Relaxed surfaces of Ta3Se6Hg2 (R3m)

Miller indices refer to the conventional cell with roughly a = 3.4 Å, c = 74.0 Å. A slab's termination, or an adsorbate's site, needn't be the most stable one. Unless it was free, the lattice is the bulk crystal's, which may come from another functional.

A (0001) slab (2 Hg, 6 Se and 3 Ta atoms, net moment 1.9 μB), relaxed in r2SCAN+rVV10 with the first 5 atoms held:
11
Lattice="3.4449 0 0 -1.7225 2.9834 0 0 0 36.5264" pbc="T T F"
Se 0 1.989 13.905
Ta 1.722 0.994 15.567
Se 0 1.989 17.242
Hg 0 0 20.137
Hg 0 1.989 22.803
Se 0 0 7.461
Ta 1.722 0.994 9.136
Se 0 0 10.798
Se 1.722 0.994 25.73
Ta 0 0 27.397
Se 1.722 0.994 29.065
